Relaxed point defects in Cd4SeS3 (Pmn21)

Each is one defect in a periodic cell, named by the atoms that it adds and removes. Nearby atoms may have rearranged, and its site needn't be the most stable one. Unless it was free, the lattice is the bulk crystal's, which may come from another functional.

One interstitial F atom (Cd24FS18Se6, charge +2, atomic moments summing to 0.7 μB), loosely relaxed in r2SCAN:
49
Lattice="0 7.2862 -6.8428 8.4139 0 -6.8428 -8.4139 -7.2862 -6.8428" pbc="T T T"
Cd 0.014 -1.323 -17.277
Cd 2.184 2.284 -17.234
S -2.098 -2.455 -16.447
Se 0.003 1.137 -16.283
Cd 1.982 -2.52 -13.952
Cd -1.998 -2.508 -13.935
Cd 0.002 -6.131 -13.76
Cd -4.299 1.302 -13.838
Cd 4.241 1.267 -13.841
Cd 6.402 4.841 -13.84
Cd 0.003 1.156 -13.654
F -0.004 -1.461 -13.598
Se -4.093 -1.215 -13.013
S -2.156 2.382 -12.981
S 2.138 2.395 -12.972
S -2.02 -4.817 -12.916
S -0.075 0.04 -11.166
Cd -6.27 -4.827 -10.495
Cd 6.281 2.455 -10.48
Cd -2.395 2.663 -10.507
Cd 2.389 2.66 -10.495
Cd -2.185 -4.993 -10.383
Cd -4.185 -1.222 -10.395
Cd 4.167 -1.106 -10.285
Cd 4.24 6.113 -10.29
Cd -0.004 -2.078 -9.756
S -6.287 -2.445 -9.616
Se 0.014 1.502 -9.578
S -4.286 -6.066 -9.53
S -4.135 1.156 -9.531
S 4.223 1.283 -9.505
S 2.104 4.936 -9.537
S -2.319 -2.636 -9.387
S 2.314 -2.628 -9.398
Cd 4.287 1.342 -6.953
Cd 2.108 4.849 -6.982
Cd -2.253 -2.484 -6.835
Cd 2.158 -2.476 -6.839
Cd 0.022 1.094 -6.708
S -0.043 -1.345 -6.196
S -2.061 2.417 -6.196
S 2.103 2.418 -6.209
S -6.38 -4.829 -6.079
Se -4.403 -1.196 -6.068
Se 4.279 -1.162 -6.097
S 0.045 6.037 -6.131
Cd 0.003 -1.255 -3.616
S -2.122 -2.341 -2.709
Se -0.003 1.22 -2.73

One interstitial F atom (Cd48FS36Se12, charge -1), relaxed in r2SCAN:
97
Lattice="8.4139 7.2862 -6.8428 -8.4139 7.2862 -6.8428 0 14.5725 6.8428" pbc="T T T"
Cd 0 13.203 -10.452
Cd 0.002 20.52 -10.372
Se -0.002 15.673 -9.612
S -2.12 12.124 -9.529
S 2.119 12.125 -9.527
Se 0.001 23.052 -9.518
F 0.004 18.18 -7.835
Cd -4.2 8.604 -6.973
Cd 4.193 8.602 -6.971
Cd -6.366 12.098 -6.969
Cd 6.366 12.097 -6.97
Cd -2.006 12.161 -6.976
Cd 2.006 12.161 -6.975
Cd -4.243 15.873 -6.972
Cd 4.245 15.868 -6.972
Cd -1.855 19.292 -7.041
Cd 1.866 19.296 -7.036
Cd 0.001 15.995 -6.942
Cd -0.002 23.093 -6.858
Cd -0.004 8.488 -6.826
S -0.002 27.871 -6.157
S -6.32 9.712 -6.102
S 6.316 9.709 -6.105
S -2.096 9.757 -6.103
S 2.09 9.757 -6.102
Se -4.206 13.364 -6.134
Se 4.206 13.362 -6.13
S -0.001 13.456 -6.144
S -2.114 24.318 -6.098
S 2.11 24.321 -6.099
S -2.195 16.963 -6.011
S 2.197 16.963 -6.011
S 0 20.736 -6.004
Cd -2.167 9.775 -3.551
Cd 2.164 9.775 -3.551
Cd 0.001 13.323 -3.607
Cd -6.265 17.029 -3.558
Cd 6.266 17.027 -3.559
Cd -2.163 24.31 -3.552
Cd 2.161 24.312 -3.552
Cd 0 5.992 -3.533
Cd -6.316 9.789 -3.521
Cd 6.311 9.786 -3.527
Cd -4.157 13.429 -3.478
Cd 4.161 13.426 -3.474
Cd -2.166 17.049 -3.5
Cd 2.17 17.047 -3.501
Cd 0.001 20.588 -3.494
Cd -4.187 20.658 -3.505
Cd 4.189 20.658 -3.496
Cd -4.219 6.127 -3.423
Cd 4.217 6.126 -3.421
S 6.233 12.193 -2.751
S -2.12 4.856 -2.684
S 2.117 4.855 -2.683
Se -0.001 8.501 -2.688
S -4.22 8.559 -2.681
S 4.218 8.559 -2.681
S -6.229 12.196 -2.749
S -2.083 12.167 -2.689
S 2.083 12.167 -2.689
S -6.29 19.433 -2.707
S 6.291 19.43 -2.704
S -4.207 23.078 -2.681
S 4.206 23.08 -2.68
S -4.22 15.83 -2.64
Se 0 15.791 -2.642
S 4.222 15.827 -2.64
S -2.111 19.443 -2.64
S 2.111 19.441 -2.639
Se 0 23.094 -2.634
Cd -6.332 19.407 -0.162
Cd 6.329 19.404 -0.159
Cd -2.081 12.143 -0.131
Cd 2.083 12.144 -0.131
Cd -4.223 15.813 -0.091
Cd 4.221 15.809 -0.092
Cd -2.063 19.393 -0.101
Cd 2.06 19.388 -0.1
Cd -0.001 1.177 0
Cd 0.001 8.472 -0.026
Cd -0.002 15.756 0.004
S 0 6.044 0.743
S -2.07 9.739 0.734
S 2.07 9.741 0.735
Se -4.293 13.307 0.707
Se 4.301 13.302 0.7
S 0.002 13.327 0.751
S -2.11 16.995 0.754
S 2.109 16.99 0.755
S -0.001 20.618 0.76
Se -4.205 20.683 0.76
Se 4.201 20.679 0.762
Cd 0 13.28 3.297
Cd -2.162 17.032 3.301
Cd 2.161 17.031 3.302
Se -0.001 15.78 4.176

One interstitial F atom (Cd48FS36Se12, charge +1), relaxed in r2SCAN:
97
Lattice="8.4139 7.2862 -6.8428 -8.4139 7.2862 -6.8428 0 14.5725 6.8428" pbc="T T T"
Cd -0.02 13.273 -10.315
Cd -0.008 19.841 -9.742
S -2.136 12.142 -9.478
S 2.095 12.14 -9.477
Se -0.018 15.775 -9.465
Cd 6.371 12.083 -7.037
Cd -4.233 15.854 -6.954
Cd -0.024 8.512 -6.865
Cd -4.245 8.635 -6.915
Cd 4.2 8.635 -6.911
Cd -2.13 12.121 -6.922
Cd 2.067 12.112 -6.923
Cd 4.195 15.853 -6.946
Cd -0.024 15.743 -6.817
Cd -0.024 22.97 -6.778
Cd -2.195 19.313 -6.746
Cd 2.145 19.315 -6.742
S -6.389 9.76 -6.056
S 6.341 9.755 -6.051
S -0.026 13.305 -6.096
Se -4.344 13.364 -6.076
Se 4.28 13.351 -6.079
S -0.027 20.537 -6.139
S -2.077 24.296 -6.101
S 2.036 24.297 -6.109
S -2.116 9.731 -6.041
S 2.074 9.729 -6.037
S -2.135 16.912 -6.002
S 2.087 16.914 -5.999
S -0.021 27.91 -6.022
Cd -6.125 17.203 -3.625
Cd 6.09 17.218 -3.634
Cd -0.019 6.027 -3.537
Cd -6.22 9.61 -3.528
Cd 6.179 9.595 -3.523
Cd -2.143 9.744 -3.478
Cd 2.11 9.747 -3.481
Cd -0.01 13.275 -3.548
Cd -2.169 17.01 -3.46
Cd 2.139 17.009 -3.452
Cd -0.022 20.556 -3.547
Cd -2.163 24.341 -3.542
Cd 2.125 24.341 -3.546
Cd -4.219 6.042 -3.442
Cd 4.18 6.046 -3.442
Cd -4.252 13.419 -3.441
Cd 4.244 13.408 -3.441
Cd -4.214 20.748 -3.339
Cd 4.175 20.753 -3.336
S -2.107 4.835 -2.711
S 2.069 4.839 -2.711
S -2.146 12.173 -2.694
S 2.125 12.17 -2.692
S -2.131 19.429 -2.67
S 2.092 19.432 -2.669
Se -0.017 23.056 -2.682
S -4.175 8.451 -2.645
S 4.132 8.452 -2.642
S -4.257 15.819 -2.642
Se -0.017 15.754 -2.616
S 4.234 15.816 -2.642
S -6.314 19.508 -2.624
S 6.28 19.522 -2.625
S -4.217 23.171 -2.622
S 4.182 23.176 -2.619
Se -0.013 8.464 -2.517
S -6.115 11.938 -2.463
S 6.094 11.92 -2.461
Cd 1.982 4.805 -0.196
Cd 2.037 12.174 -0.151
Cd -2.082 12.189 -0.148
Cd -4.24 15.904 -0.099
Cd 4.207 15.895 -0.098
Cd -6.394 19.422 -0.082
Cd -2.062 19.438 -0.117
Cd 2.03 19.441 -0.114
Cd 6.355 19.419 -0.087
Cd -0.024 1.158 0.008
F -0.032 5.812 0.05
Cd -0.013 15.789 0.03
Cd -0.01 8.428 0.139
S -2.15 9.797 0.705
S 2.119 9.785 0.715
S -2.126 17.041 0.741
S 2.094 17.042 0.742
Se -4.197 13.435 0.845
S -0.016 13.362 0.768
Se 4.146 13.427 0.848
Se -4.235 20.685 0.751
S -0.017 20.66 0.758
Se 4.198 20.688 0.754
S -0.12 7.273 2.482
Cd -0.013 13.309 3.301
Cd -2.156 17.014 3.283
Cd 2.13 17.022 3.28
Se -0.019 8.819 4.099
Se -0.011 15.789 4.205

One interstitial B atom (BCd24S18Se6, charge +3), loosely relaxed in r2SCAN:
49
Lattice="0 7.2862 -6.8428 8.4139 0 -6.8428 -8.4139 -7.2862 -6.8428" pbc="T T T"
Cd 0.004 -1.363 -17.17
Cd 2.104 2.483 -17.045
S -2.147 -2.436 -16.404
Se -0.015 1.121 -16.255
Cd -2.386 -2.356 -13.953
Cd 2.306 -2.3 -13.954
Cd -3.794 1.072 -14.043
Cd 0.017 -6.463 -13.909
Cd 4.254 1.31 -13.867
Cd 6.401 4.741 -13.877
Cd 0.02 1.733 -13.743
Se -4.387 -1.15 -12.893
S -2.163 2.499 -12.867
S 2.195 2.451 -12.906
S -1.601 -4.62 -12.847
S 1.567 -4.596 -12.811
S -0.039 -1.845 -12.808
B -0.021 -3.684 -12.747
Cd -6.266 -4.82 -10.388
Cd 2.173 2.478 -10.37
Cd 6.274 2.466 -10.42
Cd -2.093 -4.792 -10.264
Cd -2.153 2.48 -10.295
Cd 4.184 6.082 -10.332
Cd 0.03 -1.291 -10.18
Cd -4.169 -1.153 -10.247
Cd 4.24 -1.197 -10.217
S -4.182 -6.039 -9.626
S -6.262 -2.435 -9.566
S -4.234 1.262 -9.555
S 2.112 4.871 -9.558
S -2.122 -2.412 -9.479
S 2.148 -2.414 -9.453
Se 0.017 1.223 -9.534
S 4.231 1.256 -9.549
S -2.071 4.876 -9.539
Cd 3.782 1.063 -7.14
Cd 1.974 4.772 -7.068
Cd -2.05 -2.382 -6.946
Cd 2.144 -2.435 -6.907
Cd -0.032 1.174 -6.866
S 0.05 -1.254 -6.143
Se 4.322 -1.207 -6.1
S -2.093 2.41 -6.1
S 2.059 2.452 -6.08
Se -4.141 -1.128 -6.016
S -0.011 5.913 -6.011
Cd 0.017 -1.319 -3.624
Se 0.004 1.184 -2.756

One interstitial B atom (BCd24S18Se6, charge +1), relaxed in r2SCAN:
49
Lattice="0 7.2862 -6.8428 8.4139 0 -6.8428 -8.4139 -7.2862 -6.8428" pbc="T T T"
Cd -0.02 -1.402 -17.242
Cd 2.055 2.421 -16.988
S -2.143 -2.45 -16.388
Se -0.013 1.008 -16.156
Cd -3.713 1.075 -14.16
Cd 2.274 -2.307 -14.095
Cd -2.209 -2.647 -13.887
Cd -0.234 -6.169 -13.775
Cd 4.253 1.277 -13.783
Cd 6.389 4.808 -13.783
Cd 0.021 1.491 -13.632
S -2.345 -5.002 -13.065
Se -4.193 -1.165 -12.955
S 2.164 2.409 -12.851
S 1.625 -4.508 -12.764
S 0.059 -1.748 -12.772
S -2.125 2.448 -12.807
B 0.265 -3.472 -12.058
Cd -1.397 -4.398 -10.697
Cd -6.073 -4.909 -10.389
Cd 6.285 2.431 -10.371
Cd -4.168 -1.101 -10.306
Cd 2.197 2.537 -10.307
Cd 4.24 6.222 -10.283
Cd 4.172 -1.22 -10.176
Cd -2.152 2.506 -10.244
Cd -0.042 -1.256 -10.117
S -3.88 -5.899 -9.723
S -6.242 -2.451 -9.703
S 4.206 1.226 -9.557
S -4.226 1.286 -9.483
Se 0.031 1.271 -9.477
S -2.089 4.906 -9.481
S 2.167 4.93 -9.494
S 2.092 -2.435 -9.388
S -2.197 -2.341 -9.364
Cd 3.983 1.169 -7.039
Cd 2.054 4.819 -6.966
Cd -2.056 -2.431 -6.858
Cd 2.063 -2.472 -6.847
Cd -0.024 1.167 -6.809
Se 4.226 -1.259 -6.07
S -2.092 2.429 -6.075
S 2.036 2.444 -6.081
S 0.021 6.052 -6.081
S 0.011 -1.251 -6.024
Se -4.201 -1.188 -5.992
Cd 0.033 -1.255 -3.478
Se 0.097 1.265 -2.68

One interstitial B atom (BCd24S18Se6, charge +2, atomic moments summing to 0.5 μB), relaxed in r2SCAN:
49
Lattice="0 7.2862 -6.8428 8.4139 0 -6.8428 -8.4139 -7.2862 -6.8428" pbc="T T T"
Cd 0.006 -1.34 -17.143
Cd 2.125 2.464 -17.086
S -2.158 -2.424 -16.408
Se -0.013 1.141 -16.266
Cd -4.077 1.238 -13.957
Cd 0.055 -6.446 -13.894
Cd -2.38 -2.347 -13.943
Cd 2.316 -2.333 -13.939
Cd 6.405 4.747 -13.863
Cd 4.241 1.308 -13.844
Cd -0.012 1.593 -13.721
S -1.609 -4.627 -12.876
S -0.03 -1.829 -12.853
Se -4.38 -1.125 -12.882
S 2.162 2.443 -12.907
S -2.183 2.467 -12.87
S 1.594 -4.612 -12.781
B -0.01 -3.686 -12.774
Cd -6.253 -4.817 -10.382
Cd -2.101 -4.82 -10.352
Cd 2.174 2.484 -10.368
Cd 6.273 2.473 -10.409
Cd 0.025 -1.284 -10.297
Cd -2.145 2.481 -10.306
Cd 4.175 6.11 -10.322
Cd -4.138 -1.171 -10.239
Cd 4.219 -1.198 -10.214
S -4.191 -6.027 -9.597
S -6.256 -2.429 -9.561
S -2.095 -2.439 -9.496
S 2.13 -2.42 -9.472
Se 0.02 1.22 -9.534
S -4.212 1.251 -9.53
S 4.231 1.26 -9.535
S -2.08 4.88 -9.53
S 2.107 4.877 -9.544
Cd 3.918 1.132 -7.087
Cd -2.027 -2.427 -6.966
Cd 1.998 4.779 -7.04
Cd 2.129 -2.445 -6.938
Cd -0.014 1.171 -6.874
S 0.051 -1.257 -6.142
Se 4.307 -1.215 -6.102
S -2.084 2.405 -6.099
S 2.086 2.444 -6.082
Se -4.114 -1.146 -6.019
S -0.006 5.913 -5.999
Cd 0.01 -1.318 -3.625
Se 0.006 1.184 -2.757

One interstitial N atom (Cd24NS18Se6, charge -3), relaxed in r2SCAN:
49
Lattice="0 7.2862 -6.8428 8.4139 0 -6.8428 -8.4139 -7.2862 -6.8428" pbc="T T T"
Cd -0.167 -1.066 -17.198
Cd 2.016 2.428 -17.131
S -2.11 -2.491 -16.307
Se -0.271 1.403 -16.271
Cd -4.159 1.538 -13.949
Cd 6.383 4.784 -13.766
Cd -1.994 -2.429 -13.696
Cd 0.103 1.03 -13.662
Cd 4.252 1.289 -13.729
Cd -0.181 -5.976 -13.541
S 0.311 -1.443 -13.193
Se -4.153 -1.041 -13.005
S 2.144 2.43 -12.869
S -1.845 2.273 -12.702
S -2.217 -4.749 -12.649
Cd 0.254 -1.266 -10.69
Cd 4.155 5.775 -10.4
Cd -4.147 -1.16 -10.316
Cd 2.171 2.402 -10.322
Cd 6.329 2.408 -10.319
Cd -6.134 -4.727 -10.201
Cd -2.099 2.353 -10.247
Cd 4.252 -1.161 -10.074
Cd -2.697 -4.473 -9.846
S -6.427 -2.224 -9.789
S -4.375 -6.448 -9.746
S -1.866 -2.025 -9.671
S 2.145 -2.439 -9.44
Se 0.102 1.118 -9.405
S -4.267 1.279 -9.42
S -2.07 4.801 -9.447
S 2.026 4.763 -9.431
S 4.25 1.289 -9.335
N -4.003 -3.811 -8.114
Cd -5.79 -2.77 -7.289
Cd -2.375 -2.699 -7.093
Cd 1.868 -2.487 -6.919
Cd 0.068 1.081 -6.762
Cd 2.09 4.914 -6.846
Cd 4.197 1.347 -6.744
Se 4.143 -1.289 -6.208
S -0.062 6.102 -6.084
S -0.184 -1.332 -6.044
S -2.024 2.411 -6.031
S 2.049 2.489 -5.991
S -6.45 -4.949 -5.937
Se -4.196 -1.078 -5.839
Cd -0.002 -1.281 -3.513
Se 0.047 1.206 -2.549

One interstitial N atom (Cd24NS18Se6, charge +3), relaxed in r2SCAN:
49
Lattice="0 7.2862 -6.8428 8.4139 0 -6.8428 -8.4139 -7.2862 -6.8428" pbc="T T T"
Cd 2.213 2.192 -17.505
Cd -0.025 -1.256 -17.27
S -2.092 -2.373 -16.351
Se 0.052 1.262 -16.377
Cd 2.36 -2.773 -13.922
Cd -2.188 -2.675 -13.889
Cd -4.038 1.098 -13.923
Cd 0.031 -6.252 -13.85
Cd 4.305 1.245 -13.838
Cd 0.107 1.411 -13.801
Cd 6.472 4.698 -13.776
Cd 2.121 4.77 -13.094
S -1.953 -4.947 -12.934
Se -4.142 -1.3 -12.873
S -2.042 2.276 -12.872
S 2.208 2.299 -12.845
S -0.372 -1.064 -12.485
N 0.929 -2.027 -12.194
S 1.352 -2.382 -10.667
Cd -6.217 -4.813 -10.352
Cd -2.119 -4.819 -10.434
Cd 4.603 -0.937 -10.356
Cd -2.146 2.491 -10.365
Cd 2.208 2.391 -10.291
Cd 6.261 2.534 -10.343
Cd 4.242 6.12 -10.315
Cd -4.336 -1.167 -10.241
Cd -0.663 -0.918 -9.762
S -4.151 -6.048 -9.58
S 2.158 4.839 -9.577
S -6.4 -2.416 -9.494
S -4.196 1.28 -9.513
S -2.088 4.837 -9.471
S 4.247 1.285 -9.381
S -2.407 -2.552 -9.31
Se -0.004 1.456 -9.24
Cd 2.104 4.776 -7.02
Cd -2.079 -2.601 -6.788
Cd 4.258 1.273 -6.832
Cd 0.077 1.2 -6.582
S -6.201 -5.126 -6.289
S -0.012 -1.309 -6.104
Se 4.333 -1.259 -6.137
S 0.07 5.967 -6.102
Se -4.2 -1.239 -6.048
S -2.092 2.363 -6.018
S 2.189 2.44 -6.04
Cd 0.029 -1.313 -3.496
Se 0.001 1.202 -2.774

One interstitial N atom (Cd24NS18Se6, charge -2, atomic moments summing to 0.7 μB), loosely relaxed in r2SCAN:
49
Lattice="0 7.2862 -6.8428 8.4139 0 -6.8428 -8.4139 -7.2862 -6.8428" pbc="T T T"
Cd 2.245 2.575 -17.452
Cd 0.059 -1.392 -17.135
Se 0.114 1.16 -16.462
S -2.103 -2.485 -16.26
Cd 4.274 1.447 -13.879
Cd -0.38 -6.32 -13.77
Cd 0.307 0.997 -13.834
Cd 6.325 4.78 -13.764
Cd -1.995 -2.44 -13.677
Cd 2.376 -2.743 -13.504
Cd -4.196 1.732 -13.466
S -1.686 2.362 -13.164
S -2.281 -4.878 -12.895
S 0.202 -1.37 -12.914
Se -4.136 -1.05 -12.91
S 2.191 2.441 -12.865
Cd -2.528 2.693 -10.748
Cd 4.15 -1.701 -10.571
Cd -0.008 -1.148 -10.368
Cd -6.243 -4.866 -10.297
Cd -2.134 -4.921 -10.312
Cd 2.117 2.363 -10.296
Cd 6.098 2.397 -10.315
Cd -4.242 -1.249 -10.245
Cd 4.247 6.153 -10.108
S -2.077 -2.462 -9.605
S 4.124 1.015 -9.551
Se -0.21 1.352 -9.564
S -4.257 1.191 -9.529
S 2.147 4.82 -9.467
S -6.27 -2.51 -9.352
S 1.977 -2.406 -9.397
S -2.062 4.884 -9.437
S -4.203 -6.01 -9.306
Cd -1.907 -2.513 -7.053
Cd 4.087 1.24 -7.032
Cd 2.086 -2.454 -6.879
Cd 0.004 1.222 -6.932
Cd 2.157 4.885 -6.901
Se -3.987 -1.049 -6.288
S -6.73 -5.167 -6.242
S 0.052 -1.187 -6.064
S -2.061 2.435 -6.014
S 2.074 2.455 -6.039
S -0.014 5.905 -6.021
Se 4.23 -1.194 -5.95
N -4.417 -3.754 -5.035
Cd 0.031 -1.329 -3.518
Se -0.083 1.182 -2.718

One interstitial N atom (Cd24NS18Se6, charge +2, atomic moments summing to 0.6 μB), loosely relaxed in r2SCAN:
49
Lattice="0 7.2862 -6.8428 8.4139 0 -6.8428 -8.4139 -7.2862 -6.8428" pbc="T T T"
Cd 2.11 2.351 -17.459
Cd -0.046 -1.298 -17.258
S -2.089 -2.434 -16.287
Se 0.045 1.2 -16.336
Cd 2.422 -2.759 -13.965
Cd -4.062 1.112 -13.862
Cd 4.298 1.306 -13.876
Cd 0.027 -6.234 -13.803
Cd -2.073 -2.621 -13.785
Cd 6.419 4.736 -13.819
Cd 0.102 1.266 -13.731
Cd 2.13 4.774 -12.992
S -1.992 -4.959 -12.927
Se -4.152 -1.316 -12.891
S -2.033 2.289 -12.881
S 2.19 2.301 -12.83
S -0.261 -1.107 -12.503
N 1.154 -1.988 -12.242
S 1.634 -2.227 -10.644
Cd 4.285 -1.064 -10.483
Cd -2.107 -4.863 -10.41
Cd -6.213 -4.848 -10.362
Cd -2.203 2.51 -10.368
Cd -4.312 -1.147 -10.253
Cd 2.184 2.388 -10.262
Cd 6.227 2.48 -10.322
Cd 4.249 6.093 -10.208
Cd -0.54 -0.953 -9.854
S 2.099 4.848 -9.568
S -4.156 -6.055 -9.531
S -6.372 -2.442 -9.545
S -4.273 1.312 -9.549
S -2.234 4.881 -9.505
S -2.336 -2.541 -9.392
S 4.213 1.197 -9.425
Se -0.055 1.461 -9.255
Cd 2.089 4.782 -6.998
Cd -1.972 -2.632 -6.881
Cd 4.249 1.257 -6.883
Cd 0.043 1.222 -6.603
S -6.216 -5.102 -6.26
Se -4.067 -1.21 -6.228
S 0.007 -1.278 -6.067
S 2.18 2.424 -6.055
S 0.034 5.961 -6.104
Se 4.331 -1.233 -6.037
S -2.106 2.411 -6.011
Cd -0.079 -1.311 -3.473
Se -0.006 1.204 -2.736

One interstitial N atom (Cd48NS36Se12, charge -1), relaxed in r2SCAN:
97
Lattice="8.4139 7.2862 -6.8428 -8.4139 7.2862 -6.8428 0 14.5725 6.8428" pbc="T T T"
Cd 0.01 13.285 -10.39
S -2.097 12.15 -9.514
S 2.119 12.158 -9.508
Se 0.013 15.775 -9.502
Se 0.033 23.182 -9.467
Cd -0.01 20.542 -9.423
Cd -2.03 19.064 -7.126
N -0.036 20.02 -7.123
Cd -4.15 8.605 -6.996
Cd 4.18 8.597 -6.98
Cd -2.029 12.088 -6.971
Cd 2.047 12.088 -6.965
Cd -4.251 15.794 -6.96
Cd 4.241 15.823 -6.956
Cd 1.985 19.22 -7.014
Cd -6.477 12.139 -6.859
Cd 0.013 8.45 -6.807
Cd 6.479 12.144 -6.848
Cd 0.021 15.716 -6.839
Cd 0.077 23.456 -6.843
S -6.297 9.68 -6.159
S 6.332 9.676 -6.169
S -2.066 9.719 -6.057
S 2.094 9.715 -6.059
Se -4.209 13.304 -6.118
S 0.006 13.291 -6.072
Se 4.215 13.325 -6.121
S -2.154 24.456 -6.075
S 2.245 24.462 -6.06
S 0.017 27.897 -6.099
S -2.123 16.817 -6.019
S 2.13 16.886 -6.029
S -0.372 21.196 -5.907
Cd -6.234 9.695 -3.622
Cd 6.26 9.658 -3.638
Cd -6.195 17.05 -3.564
Cd 0.015 5.968 -3.529
Cd -2.135 9.734 -3.503
Cd 2.155 9.725 -3.506
Cd -0.007 13.257 -3.524
Cd -4.172 13.387 -3.473
Cd 4.148 13.387 -3.477
Cd -2.128 17.033 -3.485
Cd 2.175 16.991 -3.489
Cd 6.247 17.036 -3.537
Cd 0.089 20.602 -3.53
Cd -4.11 20.653 -3.513
Cd 4.201 20.677 -3.462
Cd -2.127 24.337 -3.548
Cd 2.151 24.341 -3.525
Cd -4.153 6.068 -3.375
Cd 4.176 6.061 -3.382
S -6.174 12.048 -2.752
S 6.165 12.034 -2.826
S -4.19 8.504 -2.661
S 4.21 8.493 -2.664
S -2.101 12.127 -2.654
S 2.088 12.121 -2.665
S -2.047 19.418 -2.651
S 2.135 19.396 -2.652
S -6.237 19.459 -2.704
S 6.3 19.45 -2.688
S -4.162 23.075 -2.697
S 4.204 23.097 -2.679
S -2.07 4.832 -2.594
S 2.098 4.823 -2.604
Se 0.009 8.453 -2.613
Se 0.015 15.747 -2.619
S -4.187 15.796 -2.647
S 4.236 15.785 -2.626
Se 0.012 23.104 -2.612
Cd -6.272 19.53 -0.16
Cd 0.021 1.161 -0.054
Cd -2.107 12.104 -0.1
Cd 2.076 12.114 -0.11
Cd -4.202 15.822 -0.098
Cd 4.319 15.765 -0.069
Cd 2.068 19.338 -0.104
Cd -2.036 19.354 -0.115
Cd 6.305 19.52 -0.14
Cd 0.037 15.741 0.033
Cd 0.006 8.355 0.068
S 2.091 9.705 0.739
Se 4.318 13.242 0.693
Se -4.321 13.315 0.739
S -0.013 13.295 0.748
S -2.083 9.709 0.759
S 2.167 16.946 0.757
S -2.08 16.968 0.772
S 0.021 20.58 0.767
Se -4.121 20.708 0.796
Se 4.151 20.696 0.794
S 0.006 6.04 1.052
Cd 0.028 13.257 3.291
Cd -2.142 17.04 3.324
Cd 2.196 17.033 3.308
Se 0.025 15.76 4.139

One interstitial N atom (Cd48NS36Se12, charge +1, atomic moments summing to 1.3 μB), loosely relaxed in r2SCAN:
97
Lattice="8.4139 7.2862 -6.8428 -8.4139 7.2862 -6.8428 0 14.5725 6.8428" pbc="T T T"
Cd 0.009 13.254 -10.365
Cd -0.015 20.576 -10.402
S 2.126 12.137 -9.517
S -2.107 12.162 -9.474
Se 0.045 15.746 -9.506
Se -0.111 23.069 -9.498
Cd -4.21 8.578 -6.974
Cd 2.05 12.084 -6.986
Cd 6.363 12.08 -6.987
Cd 2.049 19.436 -7.007
Cd 4.206 8.581 -6.948
Cd -6.366 12.107 -6.925
Cd -2.044 12.11 -6.928
Cd -0.023 15.735 -6.867
Cd -4.205 15.862 -6.937
Cd 4.213 15.897 -6.95
Cd -2.024 19.367 -6.92
Cd -0.001 8.473 -6.813
Cd -0.01 23.036 -6.844
S 2.076 17.025 -6.174
S -6.311 9.711 -6.085
S -2.108 9.715 -6.089
S 2.1 9.719 -6.074
S 6.308 9.717 -6.069
S 0.025 13.322 -6.091
Se -4.205 13.365 -6.076
Se 4.208 13.37 -6.119
S -2.089 16.978 -6.062
S 0.001 20.62 -6.068
S 2.079 24.278 -6.083
S -0.005 27.903 -6.06
S -2.062 24.329 -6.035
Cd 6.345 17.23 -3.651
Cd 2.046 17.266 -3.688
Cd 4.211 12.867 -3.582
Cd 0.027 13.297 -3.556
Cd -0.015 5.962 -3.522
Cd 2.114 9.648 -3.535
Cd 6.298 9.661 -3.53
Cd -6.243 9.758 -3.542
Cd -2.169 9.766 -3.544
Cd -6.3 16.999 -3.502
Cd -2.136 17 -3.511
Cd -0.037 20.61 -3.517
Cd 2.15 24.323 -3.539
Cd -2.134 24.352 -3.463
Cd -4.209 6.118 -3.437
Cd 4.208 6.102 -3.386
Cd -4.204 13.397 -3.428
Cd 4.21 20.719 -3.432
Cd -4.216 20.598 -3.318
N 4.209 16.47 -3.132
S -2.132 4.847 -2.674
Se -0.049 8.454 -2.658
S -6.315 12.159 -2.698
S -2.092 12.164 -2.695
Se 0.098 15.798 -2.679
S -4.208 23.084 -2.695
S 2.11 4.88 -2.627
S -4.205 8.535 -2.649
S 4.209 8.53 -2.641
S 2.051 12.038 -2.634
S 6.366 12.052 -2.63
S -4.215 15.819 -2.648
S -6.34 19.393 -2.63
S -2.088 19.395 -2.635
S 2.103 19.524 -2.628
S 6.31 19.515 -2.632
Se 0.008 23.084 -2.622
S 4.204 23.127 -2.646
S 4.044 15.224 -2.203
Cd -2.046 12.145 -0.156
Cd 2.024 12.07 -0.08
Cd -4.214 15.869 -0.097
Cd -6.378 19.387 -0.081
Cd -2.046 19.388 -0.085
Cd 2.064 19.427 -0.081
Cd 6.348 19.43 -0.09
Cd -0.005 1.184 0.04
Cd 0.018 8.448 -0.015
Cd 0.008 15.758 -0.017
Cd 4.205 15.833 0.498
S -2.075 9.739 0.691
S -0.025 6.029 0.753
S 2.089 9.687 0.79
S 0.004 13.341 0.771
Se -4.207 13.366 0.758
S -2.089 16.99 0.757
S 2.054 17.045 0.826
S -0.002 20.619 0.779
Se -4.214 20.656 0.756
Se 4.209 20.672 0.803
Se 4.206 13.255 0.854
Cd 0.028 13.33 3.322
Cd -2.158 17.033 3.299
Cd 2.125 17.066 3.396
Se -0.019 15.797 4.235
